Relaxed structures from a DFT study of these cases:
- an O vacancy near the interface of amorphous SiO2 on amorphous InGaZnO4
- an O vacancy with 2 N in place of 2 O beside it near the interface of amorphous SiO2 on amorphous InGaZnO4

They can include metastable forms and reference structures, such as a clean host or a free molecule. Learned potentials proposed many of the starting structures, and made any amorphous part.

A periodic cell (Ga20In20N2O147Si35Zn20, charge +2), relaxed in r2SCAN:
244
Lattice="11 0 0 0 11 0 0 0 26.3236" pbc="T T T"
O 6.892 4.553 0.024
Si 9.347 10.085 0.089
O 4.751 10.3 0.082
O 7.651 9.974 0.189
O 6.75 1.908 0.447
O 9.809 0.54 0.494
Zn 8.912 2.151 0.486
O 1.567 7.47 0.526
O 4.657 3.743 0.588
Zn 0.447 5.793 0.58
Ga 6.296 0.158 0.718
O 2.14 2.52 0.729
O 2.102 10.414 0.826
In 5.409 5.806 0.938
O 9.543 6.036 0.989
O 10.031 9.02 1.142
O 6.623 7.501 1.159
In 8.618 7.598 1.86
Ga 0.928 8.729 1.88
Zn 3.03 3.872 1.964
O 9.158 3.247 2.084
In 1.862 0.996 2.183
O 1.095 4.754 2.227
O 6.04 10.828 2.5
O 4.331 5.41 2.724
Zn 4.596 9.408 2.676
Ga 10.748 3.618 2.881
O 2.728 8.463 2.85
O 0.004 7.477 3.099
Zn 7.901 2.431 3.199
O 0.713 10.25 3.154
O 6.079 2.872 3.316
O 0.505 2.037 3.415
O 3.479 10.952 3.362
O 3.191 2.571 3.474
O 8.185 8.585 3.653
Zn 3.686 7.01 3.763
Zn 7.426 10.325 3.819
Ga 5.571 4.548 3.857
O 7.044 5.649 3.901
Zn 0.847 5.919 3.913
In 5.013 1.231 4.011
O 8.539 0.907 4.199
Ga 2.223 9.834 4.156
O 5.152 8.267 4.266
O 10.402 4.483 4.565
In 10.605 0.654 4.717
Zn 6.881 7.447 4.822
In 9.993 8.193 4.769
O 2.447 6.145 5
Ga 2.533 2.191 5.164
In 8.457 4.938 5.3
O 6.208 10.951 5.289
O 1.689 0.576 5.459
O 4.845 4.668 5.564
O 2.6 9.032 5.732
O 8.639 6.945 5.815
O 10.448 9.882 5.779
O 7.277 3.296 5.909
Zn 5.066 9.359 5.949
O 4.235 1.861 5.954
O 0.243 7.044 6.136
In 7.787 1.232 6.312
O 1.822 3.537 6.289
Ga 3.151 4.948 6.299
O 9.929 1.845 6.44
Zn 10.804 3.596 6.457
Ga 1.958 7.522 6.564
Ga 5.623 3.527 6.867
O 6.256 7.961 6.892
In 1.957 10.466 7.29
O 9.355 4.872 7.382
O 3.229 6.435 7.466
Ga 10.044 6.688 7.513
Zn 9.94 9.919 7.645
O 4.268 10.086 7.579
O 8.054 10.585 7.598
Ga 4.498 0.903 7.678
O 6.074 1.865 7.766
O 3.873 3.865 7.852
Zn 5.29 6.655 7.974
Ga 7.491 8.833 7.966
O 6.317 4.82 8.242
O 2.737 1.203 8.277
O 9.226 8.163 8.266
O 1.679 8.572 8.255
Ga 2.254 2.975 8.371
O 0.267 0.003 8.488
Zn 10.162 1.626 8.493
O 0.409 3.247 8.648
Ga 8.06 4.23 8.641
O 8.35 2.416 8.83
O 0.443 6.122 8.752
Ga 6.763 1.433 9.527
In 2.382 6.903 9.488
O 4.574 7.478 9.605
O 5.019 0.589 9.728
Zn 4.675 4.119 9.691
Ga 10.815 4.688 9.7
O 6.886 8.978 9.697
In 4.817 9.516 9.851
Zn 0.941 9.534 9.99
O 2.931 3.045 10.161
O 8.972 4.923 10.151
O 6.011 2.962 10.566
O 3.647 5.507 10.655
O 2.844 10.04 10.743
O 7.71 0.541 10.822
In 3.074 1.082 10.773
O 10.398 10.245 10.908
In 8.434 9.523 10.997
O 1.466 7.902 11.139
O 0.646 4.95 11.316
O 9.952 2.392 11.445
Ga 4.957 6.698 11.452
Zn 2.452 4.242 11.581
O 9.136 7.573 11.623
Ga 8.426 5.895 11.708
O 6.596 5.809 11.8
Ga 10.735 0.738 11.915
O 1.361 1.516 12.001
O 4.836 8.53 12.028
In 8.071 2.167 12.068
N 6.089 2.837 12.054
In 0.163 6.891 12.446
Zn 10.668 3.824 12.633
In 2.721 8.907 12.742
O 3.742 1.383 12.762
O 7.645 9.519 12.979
O 4.375 5.915 13.167
Si 5.242 1.673 13.254
N 9.661 5.44 13.279
O 9.977 0.008 13.486
O 5.997 0.26 13.477
O 2.396 4.208 13.508
In 5.882 4.495 13.545
Ga 5.798 9.254 13.518
O 2.032 6.921 13.569
Zn 8.598 8.014 13.747
O 10.503 8.373 13.846
O 1.441 10.191 13.784
In 2.008 2.007 13.958
Si 2.982 5.676 14.007
Zn 7.912 0.076 14.183
O 8.332 1.987 14.152
O 10.944 2.705 14.188
Si 10.926 9.885 14.237
O 5.298 2.712 14.447
O 4.109 9.296 14.444
O 6.63 7.878 14.546
Si 9.62 5.436 15.04
Si 9.581 2.551 15.062
O 6.497 5.267 15.257
O 8.658 6.705 15.468
O 9.075 4.005 15.557
O 3.392 5.665 15.556
Si 6.992 6.716 15.624
O 10.467 10.05 15.799
O 2.254 1.943 15.914
O 0.012 5.641 15.887
Si 4.115 9.669 16.047
O 5.455 10.582 16.185
O 9.851 1.573 16.308
O 7.955 10.83 16.373
O 2.807 10.453 16.547
Si 9.579 0.034 16.713
O 4.394 3.719 17.045
O 4.329 8.39 16.984
Si 2.507 0.952 17.136
Si 3.514 5.061 17.056
O 6.618 7.114 17.129
Si 6.535 0.187 17.208
O 6.306 1.776 17.362
Si 0.499 5.493 17.449
O 1.98 4.826 17.541
Si 4.963 2.516 17.946
Si 5.223 7.402 17.898
O 3.801 1.391 18.028
O 4.303 6.082 18.046
O 1.24 0.91 18.138
O 0.587 6.982 18.104
O 9.878 10.779 18.258
O 10.476 4.598 18.35
O 6.512 10.479 18.656
Si 10.928 0.753 19.055
O 10.092 2.122 19.241
O 5.72 8.055 19.302
O 5.364 3.08 19.412
O 2.606 8.145 19.453
Si 1.155 7.415 19.552
Si 10.315 3.656 19.668
Si 5.87 9.589 19.857
O 4.339 9.969 20.242
O 0.163 8.459 20.301
O 3.145 4.065 20.407
O 0.313 0.1 20.466
O 1.363 6.106 20.473
O 0.655 3.623 20.558
O 9.104 4.164 20.646
Si 4.72 3.859 20.661
O 5.327 5.353 20.85
Si 3.324 8.816 20.754
Si 1.78 4.654 21.018
Si 0.607 9.717 21.241
O 6.705 9.777 21.219
O 4.038 7.642 21.635
O 2.172 9.541 21.622
O 4.96 3.023 22.026
Si 5.011 6.414 22.029
Si 8.824 3.988 22.231
O 6.452 6.996 22.435
O 7.553 3.036 22.498
O 1.899 4.763 22.629
O 10.826 9.753 22.636
Si 6.755 10.372 22.748
O 6.082 0.841 22.849
O 10.181 3.464 22.947
O 8.887 8.033 22.856
Si 6.123 2.439 22.98
O 8.514 5.411 23.014
O 8.342 10.606 23.046
Si 7.832 6.884 23.22
O 4.35 5.58 23.286
Si 9.441 9.477 23.37
Si 2.901 5.071 23.847
O 6.096 9.395 23.837
O 5.812 2.881 24.524
Si 10.573 3.455 24.522
O 2.352 6.344 24.71
O 0.724 2.357 24.81
O 2.95 3.706 24.757
O 7.562 6.92 24.837
O 9.723 9.482 24.96
O 2.84 9.082 25.084
O 2.98 0.926 25.15
O 9.117 3.175 25.24
O 10.898 4.929 25.172
Si 2.235 2.381 25.42
In 8.707 5.271 25.612
In 6.177 8.451 25.616
Si 2.755 7.562 25.697
Si 3.151 10.471 25.901
Si 5.966 3.215 26.095
O 4.309 7.265 26.181

A periodic cell (Ga20In20N2O147Si35Zn20, charge +2), relaxed in r2SCAN:
244
Lattice="11 0 0 0 11 0 0 0 26.3236" pbc="T T T"
O 6.887 4.555 0.004
Si 9.33 10.09 0.1
O 4.752 10.304 0.103
O 7.636 9.984 0.202
O 9.802 0.553 0.441
O 6.742 1.907 0.441
Zn 8.882 2.148 0.514
Zn 0.47 5.805 0.548
O 1.565 7.496 0.524
O 4.656 3.756 0.596
O 2.155 2.53 0.737
Ga 6.289 0.167 0.753
In 5.407 5.812 0.925
O 2.101 10.429 0.851
O 9.566 6.052 0.965
O 6.625 7.498 1.159
O 10.021 9.055 1.174
In 8.627 7.587 1.855
Ga 0.927 8.752 1.878
Zn 3.032 3.888 1.978
O 9.115 3.287 2.06
In 1.928 1.031 2.206
O 1.111 4.775 2.18
O 6.061 10.816 2.53
O 4.327 5.43 2.704
Zn 4.64 9.398 2.708
Ga 10.73 3.652 2.809
O 2.75 8.471 2.841
O 10.991 7.519 3.088
O 6.017 2.866 3.209
O 0.724 10.244 3.196
O 0.476 2.055 3.325
Zn 7.872 2.531 3.252
O 3.526 10.949 3.381
O 3.176 2.535 3.455
O 8.151 8.564 3.628
Ga 5.578 4.539 3.814
Zn 3.701 7.01 3.759
Zn 7.492 10.344 3.821
O 7.045 5.648 3.902
Zn 0.845 5.951 3.857
O 8.54 0.962 4.138
In 5.057 1.228 4.06
Ga 2.269 9.832 4.144
O 5.158 8.264 4.314
O 10.36 4.585 4.429
In 10.612 0.649 4.61
In 9.957 8.246 4.746
Zn 6.879 7.435 4.809
O 2.425 6.191 4.975
Ga 2.527 2.188 5.164
O 6.302 10.94 5.33
In 8.424 4.934 5.364
O 1.654 0.57 5.461
O 4.801 4.612 5.478
O 7.264 3.224 5.689
O 2.63 9.076 5.735
O 9.926 10.024 5.734
O 8.631 6.956 5.832
O 4.186 1.776 5.969
Zn 5.141 9.383 5.99
O 1.806 3.594 6.131
O 0.243 7.21 6.094
Zn 10.871 3.696 6.202
In 7.899 1.249 6.29
O 10.059 1.903 6.279
Ga 3.136 4.945 6.264
Ga 1.988 7.545 6.504
Ga 5.653 3.569 6.82
O 6.241 8.006 7.005
O 9.563 4.803 7.269
In 2.085 10.538 7.294
O 3.204 6.457 7.425
Ga 10.028 6.673 7.398
O 4.259 10.146 7.585
Ga 4.581 0.961 7.741
O 6.162 1.888 7.65
Zn 9.928 9.972 7.655
O 3.917 3.949 7.778
O 6.535 4.937 7.835
Zn 5.267 6.54 7.988
O 7.87 10.641 7.99
Ga 7.528 8.757 8.066
Zn 10.497 1.772 8.245
O 9.296 8.196 8.208
O 1.688 8.657 8.24
O 0.33 0.029 8.391
O 2.839 1.29 8.467
O 8.612 2.264 8.466
Ga 2.532 3.126 8.619
Ga 7.892 3.991 8.727
O 0.417 6.218 8.701
O 0.676 3.289 8.857
Ga 7.114 1.144 9.251
In 2.292 6.991 9.431
Ga 10.721 4.772 9.54
O 4.493 7.515 9.545
O 5.252 0.505 9.683
O 8.849 5.177 9.819
In 4.725 9.511 9.794
O 7.161 8.364 9.894
Zn 0.908 9.608 9.931
O 6.829 3.019 10.041
O 3.345 3.118 10.396
Ga 7.784 6.573 10.563
O 2.824 10.081 10.706
In 3.018 1.105 10.82
Zn 5.212 3.781 10.793
O 3.215 5.742 10.81
O 10.39 10.372 10.845
O 7.755 0.483 10.881
O 6.236 5.706 11.041
O 1.324 8.027 11.137
In 8.505 9.549 11.154
O 0.397 4.926 11.277
Ga 4.704 6.673 11.425
O 9.634 2.526 11.502
Zn 2.231 4.262 11.544
O 8.972 7.425 11.674
Ga 10.558 0.924 11.832
O 1.221 1.711 11.886
In 7.641 2.294 11.949
O 4.74 8.496 12.034
In 0.124 6.887 12.393
N 5.693 2.822 12.535
Zn 10.367 3.904 12.589
In 2.644 8.969 12.729
O 3.534 1.056 12.878
O 7.605 9.449 13.08
O 4.425 5.747 13.215
O 9.87 0.088 13.402
O 5.908 0.166 13.528
Si 4.983 1.493 13.462
O 2.315 4.206 13.499
O 2.061 6.94 13.523
Ga 5.745 9.147 13.533
N 9.97 5.491 13.554
Zn 8.52 7.79 13.648
O 10.39 8.44 13.682
O 1.332 10.265 13.725
In 1.865 2.019 13.932
Si 2.952 5.664 13.966
Zn 7.849 0.136 14.103
O 8.165 2.086 14.137
O 10.784 2.757 14.099
Si 10.806 9.932 14.13
In 5.47 4.148 14.221
O 6.543 7.588 14.358
O 4.066 9.227 14.482
O 4.704 2.315 14.825
Si 9.447 2.573 15.035
Si 9.71 5.444 15.251
O 3.368 5.595 15.538
O 8.621 6.666 15.49
O 6.491 5.15 15.55
Si 6.947 6.663 15.63
O 9.084 4.017 15.672
O 10.359 10.042 15.702
O 2.005 2.025 15.921
O 0.041 5.697 16.113
Si 4.04 9.697 16.056
O 9.799 1.554 16.229
O 5.406 10.557 16.221
O 2.74 10.553 16.439
O 7.893 10.841 16.372
Si 9.519 0.024 16.663
O 6.546 7.332 17.027
Si 2.41 1.014 17.097
O 4.41 3.769 17.052
Si 3.514 5.1 17.086
O 4.17 8.468 17.078
Si 6.493 0.191 17.217
O 6.258 1.785 17.356
Si 0.534 5.511 17.646
O 2.023 4.87 17.668
Si 4.924 2.529 17.947
Si 5.18 7.502 17.891
O 3.72 1.453 17.964
O 4.346 6.129 18.016
O 1.202 0.9 18.158
O 9.854 10.765 18.202
O 0.58 7.004 18.266
O 10.503 4.581 18.475
O 6.481 10.524 18.684
Si 10.88 0.719 19.051
O 10.05 2.089 19.265
O 5.713 8.094 19.303
O 5.322 3.074 19.418
O 2.603 8.132 19.584
Si 1.161 7.4 19.713
Si 10.298 3.601 19.753
Si 5.863 9.619 19.885
O 4.337 9.995 20.293
O 3.108 3.998 20.435
O 0.262 0.054 20.457
O 0.166 8.419 20.476
O 0.634 3.548 20.646
O 1.358 6.049 20.564
Si 4.689 3.85 20.68
O 9.076 4.127 20.696
O 5.245 5.367 20.849
Si 3.331 8.855 20.849
Si 1.764 4.584 21.088
O 6.718 9.786 21.233
Si 0.603 9.74 21.324
O 4.061 7.689 21.725
O 2.179 9.61 21.693
O 4.962 3.022 22.037
Si 5.007 6.418 22.059
Si 8.815 3.97 22.286
O 6.477 6.955 22.415
O 7.54 3.029 22.552
O 1.907 4.709 22.688
O 10.822 9.819 22.713
O 8.893 8.038 22.847
Si 6.745 10.368 22.77
O 6.062 0.832 22.864
Si 6.105 2.429 23.009
O 10.178 3.437 22.973
O 8.534 5.407 23.05
O 8.326 10.607 23.087
Si 7.843 6.885 23.23
O 4.356 5.58 23.315
Si 9.427 9.476 23.405
O 6.08 9.369 23.832
Si 2.912 5.067 23.889
O 5.775 2.871 24.54
Si 10.584 3.444 24.545
O 2.351 6.356 24.72
O 0.745 2.354 24.816
O 2.974 3.711 24.797
O 7.564 6.932 24.841
O 9.688 9.426 24.992
O 2.837 9.1 25.094
O 2.993 0.928 25.165
O 10.912 4.927 25.163
O 9.13 3.174 25.264
Si 2.249 2.383 25.438
In 8.71 5.265 25.614
In 6.179 8.465 25.633
Si 2.757 7.579 25.704
Si 3.153 10.479 25.924
Si 5.957 3.216 26.107
O 4.31 7.278 26.177

A periodic cell (Ga20In20N2O147Si35Zn20, charge +3, net moment 1 μB), relaxed in r2SCAN:
244
Lattice="11 0 0 0 11 0 0 0 26.3236" pbc="T T T"
O 6.879 4.533 0.037
Si 9.292 10.072 0.113
O 4.718 10.271 0.135
O 7.605 9.957 0.189
O 9.721 0.538 0.549
O 6.716 1.891 0.45
O 1.543 7.457 0.548
Zn 8.84 2.165 0.633
O 4.632 3.752 0.596
Zn 0.44 5.774 0.594
Ga 6.268 0.149 0.748
O 2.158 2.506 0.752
In 5.384 5.796 0.933
O 2.064 10.387 0.866
O 9.523 6.009 1
O 6.583 7.496 1.188
O 9.985 9.024 1.179
In 8.581 7.563 1.879
Ga 0.947 8.72 1.904
Zn 3.044 3.854 1.999
In 1.924 1 2.216
O 9.1 3.257 2.208
O 1.103 4.746 2.227
O 6.068 10.791 2.53
O 4.344 5.41 2.743
Zn 4.641 9.366 2.691
Ga 10.751 3.63 2.91
O 2.759 8.434 2.874
O 0.023 7.472 3.114
O 6.015 2.864 3.222
O 0.731 10.197 3.224
O 0.471 2.006 3.346
O 3.524 10.92 3.368
O 3.155 2.515 3.492
Zn 7.868 2.568 3.477
O 8.182 8.536 3.672
Ga 5.615 4.544 3.84
Zn 3.716 6.988 3.804
Zn 7.487 10.303 3.818
Zn 0.9 5.927 3.905
In 5.053 1.207 4.041
O 7.083 5.653 3.976
O 8.547 0.905 4.183
Ga 2.285 9.808 4.179
O 5.175 8.252 4.314
In 10.642 0.603 4.647
O 10.432 4.554 4.554
In 10.013 8.204 4.776
Zn 6.907 7.435 4.883
O 2.469 6.13 5.05
Ga 2.549 2.129 5.208
O 6.307 10.905 5.301
In 8.482 4.963 5.446
O 1.681 0.501 5.479
O 4.862 4.557 5.521
O 7.375 3.205 5.634
O 2.687 9.021 5.763
O 9.996 9.973 5.765
O 8.708 6.959 5.907
O 4.204 1.694 5.964
Zn 5.118 9.355 5.978
O 0.29 7.206 6.193
In 7.956 1.223 6.316
O 10.111 1.876 6.308
O 1.883 3.516 6.287
Ga 3.223 4.894 6.329
Zn 10.907 3.67 6.351
Ga 2.047 7.498 6.587
Ga 5.753 3.568 6.858
O 6.306 7.991 6.935
In 2.134 10.466 7.33
O 9.553 4.826 7.437
O 3.319 6.412 7.474
Ga 10.079 6.704 7.519
O 6.215 1.873 7.593
O 4.357 10.102 7.611
Zn 9.956 9.938 7.682
Ga 4.624 0.936 7.752
O 6.645 4.953 7.825
O 4.013 3.862 7.857
O 7.962 10.695 7.885
Zn 5.406 6.564 8.017
Ga 7.524 8.826 8.038
Zn 10.474 1.675 8.298
O 9.274 8.2 8.321
O 1.825 8.58 8.31
O 2.846 1.201 8.41
O 0.37 10.96 8.441
O 8.632 2.273 8.494
Ga 2.493 3.019 8.492
O 0.655 3.225 8.793
Ga 8.031 4.049 8.759
O 0.542 6.179 8.768
Ga 7.139 1.178 9.232
In 2.525 6.863 9.49
Ga 10.875 4.711 9.61
O 4.645 7.464 9.633
O 5.264 0.608 9.661
O 6.925 8.869 9.78
In 4.884 9.534 9.868
O 6.792 3.14 9.993
Zn 0.969 9.452 9.954
O 9.046 4.939 10.102
O 3.157 2.995 10.33
Zn 5.016 3.709 10.428
O 3.814 5.414 10.694
O 7.848 0.522 10.835
In 2.947 1.042 10.845
O 2.898 10.026 10.77
O 10.415 10.18 10.863
In 8.451 9.472 11.036
O 1.538 7.873 11.146
O 0.646 4.93 11.308
O 9.7 2.468 11.458
Ga 4.998 6.672 11.503
Zn 2.517 4.296 11.637
Ga 8.404 5.811 11.623
Ga 10.464 0.795 11.746
O 9.128 7.472 11.722
In 7.692 2.347 11.849
O 1.145 1.575 11.937
O 6.604 5.681 11.877
O 4.847 8.506 12.063
N 5.655 2.773 12.332
In 0.224 6.871 12.434
Zn 10.853 3.649 12.503
In 2.733 8.931 12.769
O 3.536 1.078 12.924
O 7.617 9.493 12.993
N 9.738 5.43 13.322
O 4.366 5.957 13.254
O 9.916 0.042 13.415
Si 5.012 1.529 13.406
O 5.905 0.19 13.548
O 2.312 4.313 13.525
O 2.018 7.016 13.639
Ga 5.763 9.215 13.573
In 5.71 4.414 13.728
Zn 8.578 8.006 13.765
O 10.5 8.395 13.776
O 1.378 10.286 13.809
Zn 7.872 0.157 14.03
In 1.727 1.559 13.997
O 8.202 2.074 14.005
Si 2.936 5.729 14.055
O 10.85 2.746 14.165
Si 10.839 9.913 14.188
O 4.05 9.248 14.493
O 5.025 2.591 14.625
O 6.596 7.827 14.552
Si 9.435 2.554 14.968
Si 9.633 5.399 15.118
O 6.467 5.22 15.347
O 8.637 6.675 15.408
O 8.992 3.998 15.549
O 3.35 5.688 15.608
Si 6.959 6.689 15.644
O 10.35 10.048 15.737
O 2.171 1.867 15.897
O 10.991 5.604 15.969
Si 4.047 9.63 16.098
O 9.732 1.554 16.191
O 5.352 10.583 16.22
O 7.856 10.82 16.354
O 2.725 10.399 16.593
Si 9.469 0.033 16.667
O 4.308 8.358 17.029
O 4.345 3.701 17.05
Si 3.487 5.058 17.096
O 6.624 7.118 17.146
Si 6.464 0.172 17.218
Si 2.433 0.915 17.158
O 6.237 1.764 17.371
Si 0.481 5.466 17.536
O 1.965 4.817 17.611
Si 5.224 7.381 17.935
O 3.725 1.381 18.03
Si 4.898 2.499 17.966
O 1.161 0.906 18.148
O 4.321 6.05 18.078
O 0.545 6.966 18.153
O 9.801 10.792 18.206
O 10.446 4.572 18.412
O 6.463 10.465 18.666
Si 10.842 0.733 19.051
O 10.015 2.104 19.261
O 5.72 8.034 19.334
O 5.302 3.063 19.428
O 2.568 8.099 19.502
Si 1.113 7.383 19.608
Si 10.269 3.623 19.725
Si 5.839 9.576 19.877
O 4.302 9.943 20.246
O 3.094 4.038 20.431
O 0.118 8.424 20.352
O 0.224 0.058 20.451
O 1.296 6.058 20.507
O 0.61 3.565 20.611
Si 4.67 3.844 20.684
O 9.072 4.149 20.709
Si 3.287 8.804 20.785
O 5.271 5.341 20.867
Si 1.731 4.611 21.057
O 6.671 9.774 21.238
Si 0.558 9.706 21.261
O 2.131 9.551 21.629
O 4.013 7.644 21.676
O 4.918 3.007 22.045
Si 4.978 6.402 22.054
Si 8.787 3.963 22.291
O 7.505 3.026 22.541
O 6.434 6.959 22.452
O 1.861 4.734 22.664
O 10.788 9.758 22.66
Si 6.711 10.359 22.771
O 6.036 0.826 22.876
O 8.863 8.017 22.896
Si 6.073 2.422 23.005
O 10.125 3.408 23.018
O 8.494 5.388 23.091
O 8.296 10.589 23.081
O 4.316 5.569 23.311
Si 7.802 6.872 23.257
Si 9.408 9.471 23.398
O 6.046 9.37 23.847
Si 2.873 5.046 23.872
O 5.761 2.873 24.544
Si 10.552 3.4 24.582
O 2.313 6.313 24.742
O 2.934 3.678 24.773
O 0.717 2.318 24.853
O 7.527 6.917 24.873
O 9.706 9.494 24.988
O 2.806 9.064 25.11
O 2.967 0.894 25.185
O 10.87 4.896 25.195
Si 2.233 2.356 25.447
O 9.123 3.128 25.356
In 8.683 5.252 25.608
In 6.133 8.447 25.635
Si 2.727 7.541 25.713
Si 3.122 10.443 25.938
Si 5.939 3.202 26.112
O 4.283 7.249 26.184

A periodic cell (Ga20In20N2O147Si35Zn20, charge +3, net moment 1 μB), relaxed in r2SCAN:
244
Lattice="11 0 0 0 11 0 0 0 26.3236" pbc="T T T"
O 6.906 4.521 0.003
Si 9.318 10.061 0.096
O 4.744 10.261 0.141
O 7.631 9.958 0.192
O 9.778 0.526 0.493
O 6.753 1.878 0.451
O 1.57 7.458 0.53
Zn 8.87 2.13 0.561
O 4.673 3.732 0.607
Zn 0.481 5.773 0.552
O 2.177 2.496 0.749
Ga 6.288 0.14 0.758
In 5.423 5.781 0.926
O 2.084 10.385 0.86
O 9.566 5.993 0.976
O 6.637 7.469 1.164
O 10.018 9.026 1.164
In 8.635 7.548 1.861
Ga 0.95 8.73 1.874
Zn 3.052 3.859 1.982
O 9.114 3.244 2.113
In 1.939 1 2.213
O 1.123 4.75 2.185
O 6.078 10.797 2.54
O 4.342 5.407 2.71
Zn 4.658 9.373 2.702
Ga 10.752 3.636 2.83
O 2.763 8.443 2.845
O 10.994 7.495 3.076
O 6.015 2.849 3.214
O 0.73 10.211 3.214
O 0.468 2.019 3.308
Zn 7.868 2.539 3.344
O 3.537 10.921 3.38
O 3.176 2.507 3.464
O 8.166 8.551 3.624
Ga 5.591 4.527 3.824
Zn 3.722 6.987 3.76
Zn 7.508 10.329 3.829
O 7.068 5.625 3.916
Zn 0.858 5.939 3.859
In 5.067 1.202 4.061
Ga 2.285 9.8 4.145
O 8.553 0.947 4.162
O 5.175 8.245 4.319
O 10.378 4.566 4.441
In 10.63 0.632 4.627
In 9.975 8.241 4.737
Zn 6.9 7.419 4.812
O 2.44 6.171 4.98
Ga 2.551 2.169 5.181
O 6.32 10.921 5.337
In 8.441 4.922 5.395
O 1.67 0.556 5.47
O 4.82 4.6 5.49
O 7.286 3.193 5.669
O 2.648 9.06 5.744
O 9.919 10.014 5.742
O 8.651 6.951 5.829
O 4.214 1.766 5.976
Zn 5.162 9.359 5.999
O 1.828 3.575 6.141
O 0.261 7.222 6.09
Zn 10.895 3.682 6.22
In 7.912 1.225 6.324
O 10.077 1.882 6.3
Ga 3.155 4.927 6.274
Ga 2.01 7.521 6.491
Ga 5.664 3.539 6.82
O 6.258 7.978 7.013
O 9.602 4.798 7.264
In 2.101 10.521 7.297
O 3.22 6.445 7.428
Ga 10.054 6.665 7.393
O 4.276 10.13 7.584
O 6.175 1.872 7.665
Zn 9.925 9.954 7.661
Ga 4.594 0.945 7.755
O 3.929 3.933 7.791
O 6.548 4.894 7.853
Zn 5.288 6.516 7.995
O 7.873 10.612 8.008
Ga 7.542 8.722 8.085
O 9.315 8.178 8.212
Zn 10.488 1.765 8.268
O 1.708 8.656 8.265
O 0.328 0.014 8.394
O 2.844 1.269 8.464
O 8.597 2.233 8.489
Ga 2.536 3.105 8.618
O 0.437 6.208 8.691
O 0.681 3.27 8.848
Ga 7.864 3.94 8.795
Ga 7.117 1.103 9.277
In 2.311 6.955 9.429
Ga 10.735 4.763 9.533
O 4.509 7.503 9.546
O 5.253 0.485 9.69
O 8.854 5.146 9.825
In 4.713 9.499 9.8
O 7.191 8.313 9.91
Zn 0.907 9.568 9.921
O 6.792 2.98 10.101
O 3.35 3.088 10.402
Ga 7.8 6.538 10.583
O 2.821 10.066 10.718
In 2.999 1.087 10.827
Zn 5.183 3.828 10.756
O 3.261 5.694 10.786
O 10.386 10.328 10.814
O 7.741 0.43 10.907
O 6.238 5.681 11.052
O 1.346 8.01 11.13
In 8.507 9.5 11.186
O 0.426 4.93 11.253
Ga 4.713 6.67 11.417
O 9.61 2.485 11.45
Zn 2.236 4.242 11.548
O 8.974 7.365 11.726
Ga 10.533 0.898 11.793
O 1.201 1.676 11.86
In 7.649 2.246 11.984
O 4.738 8.478 12.04
In 0.131 6.86 12.37
N 5.669 2.794 12.549
Zn 10.388 3.846 12.547
In 2.643 8.959 12.749
O 3.512 1.041 12.902
O 7.605 9.412 13.107
O 4.409 5.743 13.203
O 9.856 0.046 13.358
Si 4.979 1.427 13.44
O 5.901 0.113 13.493
O 2.314 4.177 13.499
O 2.051 6.921 13.528
Ga 5.739 9.102 13.549
N 10.058 5.442 13.591
Zn 8.545 7.803 13.706
O 10.427 8.42 13.668
O 1.334 10.287 13.73
In 1.789 1.93 13.932
Si 2.934 5.638 13.962
Zn 7.843 0.094 14.132
O 8.164 2.04 14.138
O 10.784 2.69 14.097
Si 10.807 9.921 14.115
In 5.421 4.192 14.238
O 6.522 7.564 14.393
O 4.054 9.203 14.49
O 4.862 2.297 14.8
Si 9.455 2.534 15.031
Si 9.718 5.406 15.283
O 3.404 5.535 15.523
O 8.629 6.637 15.46
O 6.523 5.116 15.551
Si 6.956 6.635 15.647
O 9.082 3.979 15.665
O 10.343 10.024 15.68
O 2.138 1.984 15.891
O 0.048 5.658 16.135
Si 4.042 9.658 16.073
O 9.786 1.526 16.24
O 5.4 10.542 16.211
O 7.891 10.799 16.372
O 2.739 10.495 16.485
Si 9.517 10.995 16.666
O 4.425 3.714 17.04
Si 2.437 0.983 17.102
Si 3.53 5.049 17.084
O 6.583 7.279 17.061
O 4.21 8.42 17.076
Si 6.492 0.151 17.223
O 6.27 1.745 17.374
O 2.039 4.826 17.66
Si 0.55 5.468 17.667
Si 5.204 7.452 17.907
O 3.739 1.408 17.992
Si 4.938 2.49 17.965
O 4.366 6.078 18.009
O 1.191 0.925 18.121
O 9.87 10.73 18.199
O 0.597 6.961 18.282
O 10.522 4.535 18.493
O 6.478 10.466 18.679
Si 10.894 0.697 19.04
O 10.044 2.05 19.287
O 5.716 8.043 19.325
O 5.332 3.058 19.426
O 2.615 8.08 19.607
Si 1.167 7.36 19.733
Si 10.305 3.56 19.774
Si 5.864 9.575 19.892
O 4.339 9.955 20.298
O 0.314 0.022 20.429
O 3.111 3.975 20.436
O 0.172 8.388 20.485
O 1.346 6.008 20.589
O 0.638 3.502 20.671
Si 4.691 3.829 20.687
O 9.087 4.1 20.716
O 5.249 5.344 20.859
Si 3.339 8.817 20.866
Si 1.766 4.545 21.103
O 6.72 9.75 21.239
Si 0.618 9.716 21.318
O 2.185 9.569 21.71
O 4.075 7.663 21.752
O 4.96 3.001 22.046
Si 5.019 6.39 22.073
Si 8.818 3.939 22.303
O 6.495 6.92 22.427
O 7.538 3.008 22.573
O 1.923 4.661 22.704
O 10.817 9.825 22.695
Si 6.736 10.341 22.772
O 6.054 0.804 22.86
O 8.911 8.016 22.859
Si 6.101 2.399 23.012
O 10.171 3.388 22.999
O 8.552 5.377 23.085
O 8.315 10.583 23.095
Si 7.86 6.864 23.239
O 4.373 5.549 23.332
Si 9.433 9.467 23.395
O 6.069 9.346 23.839
Si 2.931 5.025 23.898
O 5.775 2.831 24.549
Si 10.601 3.395 24.561
O 2.357 6.305 24.738
O 0.764 2.315 24.833
O 2.994 3.67 24.81
O 7.583 6.919 24.852
O 9.708 9.44 24.985
O 2.842 9.059 25.105
O 3.005 0.885 25.185
O 10.913 4.891 25.166
O 9.161 3.128 25.315
Si 2.271 2.345 25.449
In 8.717 5.239 25.592
In 6.177 8.433 25.632
Si 2.765 7.537 25.709
Si 3.151 10.435 25.939
Si 5.967 3.185 26.109
O 4.32 7.243 26.183
